Relaxed structures: amorphous Co66B20P14

A learned potential made each cell by melting and quenching, and DFT then relaxed it at 0 K.

A cell of the glass, with its volume free (20 B, 66 Co and 14 P atoms), relaxed in r2SCAN:
100
Lattice="9.9287 0 0 0 9.9287 0 0 0 9.9287" pbc="T T T"
Co 3.847 0.341 0.018
Co 7.701 2.282 0.333
P 3.104 3.728 0.326
Co 4.126 5.785 0.26
Co 5.345 3.532 0.415
Co 6.676 6.841 0.467
B 9.644 5.502 0.72
Co 9.799 0.851 0.818
B 5.385 1.564 0.938
Co 0.042 3.515 0.931
Co 7.79 4.693 1.012
Co 6.129 9.368 1.026
Co 1.78 5.359 1.095
Co 2.694 7.929 1.2
B 5.788 5.233 1.317
B 0.643 8.693 1.314
P 7.89 0.493 1.77
Co 3.557 2.047 1.831
Co 8.832 7.118 1.832
P 4.214 9.52 2.082
Co 1.97 0.093 2.168
P 1.201 2.158 2.232
B 6.881 7.81 2.155
B 5.389 2.794 2.311
Co 3.923 4.471 2.291
B 7.127 5.99 2.369
B 3.023 6.382 2.359
Co 5.093 6.708 2.456
Co 7.948 2.617 2.577
Co 6.028 1.059 2.808
Co 1.091 7.4 3.019
Co 9.61 9.548 3.006
Co 6.24 4.344 3.104
B 8.222 4.622 3.132
P 1.148 5.22 3.198
Co 3.401 8.09 3.566
Co 5.914 8.698 3.631
Co 2.403 3.426 3.674
P 8.159 8.114 3.741
Co 9.826 3.528 3.764
B 9.14 1.612 3.958
Co 3.633 0.533 4.052
Co 1.241 1.358 4.328
Co 4.828 2.671 4.28
Co 3.072 5.71 4.298
Co 9.263 5.997 4.279
Co 6.713 6.311 4.42
P 1.654 9.142 4.373
B 4.853 7.178 4.474
Co 7.858 0.305 4.687
Co 7.488 2.932 4.864
P 5.719 0.755 4.981
B 2.959 2.199 5.092
P 5.686 4.476 5.265
Co 9.682 8.269 5.323
Co 1.26 4.224 5.698
Co 4.668 8.769 5.727
Co 9.547 2.05 5.928
Co 2.444 7.555 5.869
Co 7.175 8.11 5.88
Co 3.666 3.802 6.141
Co 4.672 6.208 6.118
Co 8.872 4.342 6.203
B 2.652 5.551 6.391
Co 4.039 1.18 6.461
P 8.654 6.548 6.541
Co 1.418 9.75 6.546
P 8.673 0.092 6.752
Co 1.866 2.233 6.791
Co 5.883 2.822 6.757
Co 6.525 0.35 6.92
Co 6.808 5.431 7.051
Co 0.792 6.072 7.306
B 4.949 7.782 7.392
Co 8 2.312 7.742
B 1.59 7.957 7.803
Co 9.506 8.299 7.792
Co 3.402 9.086 7.766
Co 0.197 3.551 8.02
Co 3.261 6.583 7.987
Co 4.815 4.568 8.145
B 2.465 0.891 8.196
Co 0.202 1.016 8.152
Co 6.89 7.8 8.167
Co 2.345 4.392 8.265
Co 3.781 2.464 8.431
B 5.43 6.4 8.392
P 5.613 9.565 8.694
P 6.994 4.012 8.792
Co 8.628 5.782 8.773
Co 5.911 1.688 8.904
Co 7.924 0.04 9.095
B 0.635 5.12 9.217
B 2.674 7.884 9.254
B 9.432 2.295 9.399
Co 1.438 9.409 9.411
Co 4.672 7.905 9.51
P 8.517 7.941 9.733
Co 0.642 7.148 9.771
Co 1.807 1.959 9.861

A cell of the glass, with its volume free (20 B, 66 Co and 14 P atoms), relaxed in r2SCAN:
100
Lattice="9.9047 0 0 0 9.9047 0 0 0 9.9047" pbc="T T T"
B 0.091 0.996 0.246
Co 1.775 9.278 0.253
Co 2.596 4.121 0.489
P 6.248 6.472 0.593
Co 3.982 6.203 0.656
Co 6.344 2.05 0.77
B 0.755 5.115 0.81
Co 4.009 0.608 0.887
B 2.903 2.248 0.946
Co 0.387 3.101 0.953
P 8.102 3.341 1.169
B 9.517 6.521 1.216
B 8.442 9.433 1.259
Co 6.337 9.659 1.384
Co 4.984 4.101 1.677
Co 1.737 6.645 1.698
Co 7.759 7.59 1.761
Co 1.418 1.147 1.853
Co 8.833 1.414 1.921
Co 3.676 8.335 1.898
Co 7.522 5.242 1.972
Co 0.085 8.456 2.129
B 1.374 4.364 2.226
B 3.182 5.037 2.246
B 1.93 9.177 2.301
P 4.823 2.006 2.465
Co 5.43 6.586 2.625
Co 2.847 3.05 2.79
Co 6.839 2.934 3.013
B 3.394 6.642 3.045
P 6.149 8.487 3.221
Co 3.295 0.383 3.348
Co 9.659 6.156 3.254
Co 8.094 9.517 3.375
Co 0.376 3.071 3.567
Co 5.892 0.708 3.787
P 6.264 4.87 3.777
Co 1.818 5.275 3.895
Co 1.893 7.953 3.922
Co 0.639 0.221 3.989
Co 4.193 4.968 4.005
P 8.318 1.845 4.117
Co 7.422 6.796 4.107
Co 8.361 4.417 4.328
P 9.41 8.133 4.325
Co 4.286 8.195 4.398
P 1.965 1.824 4.539
Co 4.14 2.204 4.781
B 3.152 6.515 4.826
B 0.24 4.94 5.147
Co 6.645 8.833 5.384
Co 8.632 0.318 5.687
P 5.015 0.387 5.787
Co 6.518 2.176 5.781
Co 1.552 3.617 5.756
Co 9.036 6.493 5.784
Co 2.855 9.9 5.83
P 3.652 4.089 5.857
B 2.831 7.863 5.904
Co 6.851 5.036 6.044
Co 0.674 8.679 6.119
Co 8.785 2.853 6.179
Co 1.655 6.226 6.228
Co 4.274 6.053 6.43
Co 0.792 1.315 6.465
P 6.454 7.097 6.576
Co 4.61 8.345 6.945
Co 3.128 2.212 7.096
Co 5.187 3.862 7.381
Co 0.05 4.762 7.411
Co 8.265 8.647 7.415
Co 6.397 0.139 7.534
B 8.357 1.011 7.522
B 5.161 1.814 7.454
B 1.219 3.059 7.611
B 2.045 0.352 7.732
P 0.121 7.169 7.694
P 7.864 4.173 7.789
Co 2.669 4.528 7.865
Co 2.269 8.228 7.884
Co 7.918 6.344 8.071
Co 3.937 0.325 8.283
Co 6.93 2.322 8.29
B 3.527 6.764 8.388
Co 0.178 9.893 8.361
Co 9.442 2.463 8.546
Co 5.498 6.361 8.481
B 0.951 4.073 9.134
Co 1.398 6.206 9.138
Co 1.848 1.798 9.212
Co 4.47 2.448 9.314
P 4.42 4.583 9.265
Co 6.898 8.283 9.358
B 5.725 0.48 9.451
Co 7.996 0.516 9.511
Co 4.55 8.429 9.527
Co 6.621 4.368 9.631
Co 9.279 7.977 9.67
Co 9.015 4.993 9.765
B 2.72 7.535 9.868

A cell of the glass, with its volume free (20 B, 66 Co and 14 P atoms), relaxed in r2SCAN:
100
Lattice="9.9099 0 0 0 9.9099 0 0 0 9.9099" pbc="T T T"
Co 6.262 2.224 0.002
Co 5.959 6.235 0.064
B 1.2 6.942 0.264
B 4.007 6.4 0.494
Co 0.411 2.103 0.68
B 0.697 4.115 0.718
Co 2.929 0.32 0.762
Co 7.258 8.181 0.922
Co 8.514 0.401 1.029
Co 4.738 4.005 1.047
Co 2.363 5.256 0.983
P 8.259 2.577 1.093
Co 7.293 4.5 1.126
Co 0.029 8.289 1.097
B 4.631 1.87 1.172
Co 2.785 2.754 1.208
B 0.696 0.268 1.423
Co 2.719 7.731 1.416
Co 5.607 0.07 1.581
B 7.698 6.415 1.656
Co 9.697 5.618 1.856
B 1.742 1.531 2.359
Co 6.481 2.247 2.42
Co 4.24 5.984 2.505
Co 1.046 3.502 2.605
P 7.509 9.472 2.725
P 1.002 7.283 2.806
P 4.079 9.016 2.751
P 5.799 4.289 2.918
Co 3.823 1.283 3.01
Co 9.677 1.257 3.005
Co 1.781 9.495 2.986
Co 8.55 3.567 3.144
Co 8.618 7.607 3.133
Co 5.95 7.692 3.159
Co 3.607 3.756 3.315
Co 7.407 5.636 3.452
Co 1.673 5.454 3.638
Co 3.155 7.488 4.022
Co 5.926 0.337 4.115
P 7.716 1.851 4.3
Co 1.768 1.905 4.413
B 3.437 5.503 4.504
Co 5.789 2.903 4.663
P 0.423 3.633 4.741
Co 8.408 9.724 4.704
P 0.646 0.14 4.819
Co 5.449 5.531 4.825
Co 9.366 5.653 4.816
Co 0.761 7.929 4.822
P 3.805 2.228 5.13
Co 7.452 7.255 5.398
Co 2.5 4.039 5.473
Co 4.962 7.979 5.505
Co 3.426 0.099 5.613
B 7.384 5.302 5.566
Co 8.211 3.516 5.672
P 6.635 9.212 5.923
B 6.268 4.053 6.127
P 2.635 7.962 6.129
Co 9.738 1.507 6.358
Co 7.13 1.357 6.477
Co 3.683 6.1 6.481
P 9.336 7.498 6.459
Co 1.194 6.265 6.686
Co 4.577 3.317 6.917
Co 1.148 9.389 6.891
Co 0.473 3.859 6.977
Co 2.221 1.931 7.09
B 4.17 1.269 7.161
Co 8.573 5.561 7.3
Co 8.553 9.376 7.321
Co 6.019 5.588 7.387
B 8.764 2.879 7.464
P 2.483 4.633 7.501
Co 5.273 9.564 7.511
Co 6.926 3.341 7.863
P 4.874 7.389 7.879
B 5.706 1.664 8.046
B 0.425 2.125 8.306
Co 7.173 7.597 8.25
Co 2.981 9.731 8.332
Co 0.203 7.786 8.531
Co 8.424 1.473 8.783
Co 2.754 7.07 8.807
Co 4.048 4.93 8.913
B 7.346 5.089 8.906
Co 3.894 2.237 9.041
Co 0.734 5.516 8.983
Co 1.796 3.456 9.102
Co 0.553 0.137 9.234
B 1.991 1.515 9.163
Co 9.028 3.858 9.242
Co 6.771 9.828 9.211
B 5.88 4.196 9.337
B 8.605 8.895 9.384
B 4.894 0.585 9.607
B 1.828 8.605 9.713
Co 8.574 6.358 9.762
Co 4.668 8.428 9.82

A cell of the glass, with its volume free (20 B, 66 Co and 14 P atoms), relaxed in r2SCAN:
100
Lattice="9.9134 0 0 0 9.9134 0 0 0 9.9134" pbc="T T T"
Co 8.261 7.339 0.007
Co 2.356 6.376 0.182
P 5.267 9.516 0.239
B 1.576 4.156 0.308
Co 3.613 4.231 0.331
P 0.403 0.939 0.441
B 4.347 6.215 0.536
Co 0.51 8.412 0.455
Co 0.105 5.643 0.616
Co 5.983 7.557 0.797
Co 6.951 1.068 1.081
Co 2.358 2.252 1.097
Co 0.023 3.18 1.221
P 7.653 3.175 1.297
B 3.577 0.452 1.446
Co 3.62 8.199 1.426
Co 5.77 4.994 1.467
Co 7.732 8.778 1.872
Co 1.72 9.821 2.09
Co 1.987 4.849 2.209
B 4.889 6.712 2.214
P 9.001 6.971 2.186
Co 9.192 0.575 2.281
P 3.808 3.523 2.385
Co 8.362 4.896 2.382
Co 1.319 7.322 2.441
Co 5.771 2.52 2.511
B 3.152 6.566 2.594
Co 5.401 9.785 2.553
Co 6.756 6.751 3.026
B 7.286 0.729 3.087
B 3.483 9.441 3.067
Co 3.521 1.537 3.245
Co 1.021 1.941 3.194
P 0.227 3.959 3.219
Co 8.087 2.697 3.49
P 6.509 4.397 3.512
Co 4.49 5.276 3.599
B 0.575 0.129 3.859
Co 4.461 7.792 3.877
Co 9.442 8.316 3.967
Co 7.06 8.877 4.144
Co 0.165 5.802 4.241
Co 2.479 3.617 4.262
Co 2.012 8.737 4.309
Co 2.529 6.303 4.555
Co 8.789 0.752 4.747
Co 6.178 1.281 4.653
Co 4.154 9.881 5.063
Co 1.874 1.129 5.275
P 3.973 2.273 5.323
Co 0.135 3.254 5.258
Co 7.713 4.711 5.253
B 5.72 5.09 5.405
B 4.475 6.442 5.548
P 8.621 6.772 5.492
Co 6.486 6.987 5.503
B 3.275 7.869 5.54
B 0.426 9.506 5.674
P 8.01 2.588 5.786
Co 3.858 4.555 5.968
P 1.632 4.965 6.027
Co 0.785 7.473 6.083
P 6.295 9.447 6.112
Co 5.82 3.114 6.218
Co 8.471 8.787 6.372
Co 2.229 2.908 6.798
Co 9.6 5.146 6.795
Co 4.797 8.137 6.753
Co 2.531 9.192 6.81
Co 9.84 1.449 6.9
Co 7.259 1.113 7.194
Co 2.894 6.641 7.156
Co 4.033 1.199 7.31
Co 5.403 5.807 7.442
B 1.871 1.102 7.597
Co 7.802 6.567 7.586
Co 7.46 3.908 7.691
Co 0.45 9.353 7.929
B 5.828 2.191 8.036
Co 4.353 3.555 8.091
Co 1.81 4.732 8.311
B 8.728 8.281 8.276
Co 0.357 6.813 8.439
Co 6.612 8.703 8.416
B 2.919 2.267 8.739
B 3.77 5.544 8.669
P 2.132 8.111 8.743
P 9.533 4.247 8.794
Co 0.972 2.445 8.927
B 6.402 6.619 9.026
Co 4.302 7.651 8.968
B 6.699 1.012 9.061
Co 8.423 2.307 9.323
B 5.44 4.976 9.306
Co 2.409 0.256 9.45
Co 8.494 9.824 9.576
Co 4.486 1.579 9.831
Co 6.098 3.149 9.763
Co 7.634 5.095 9.781
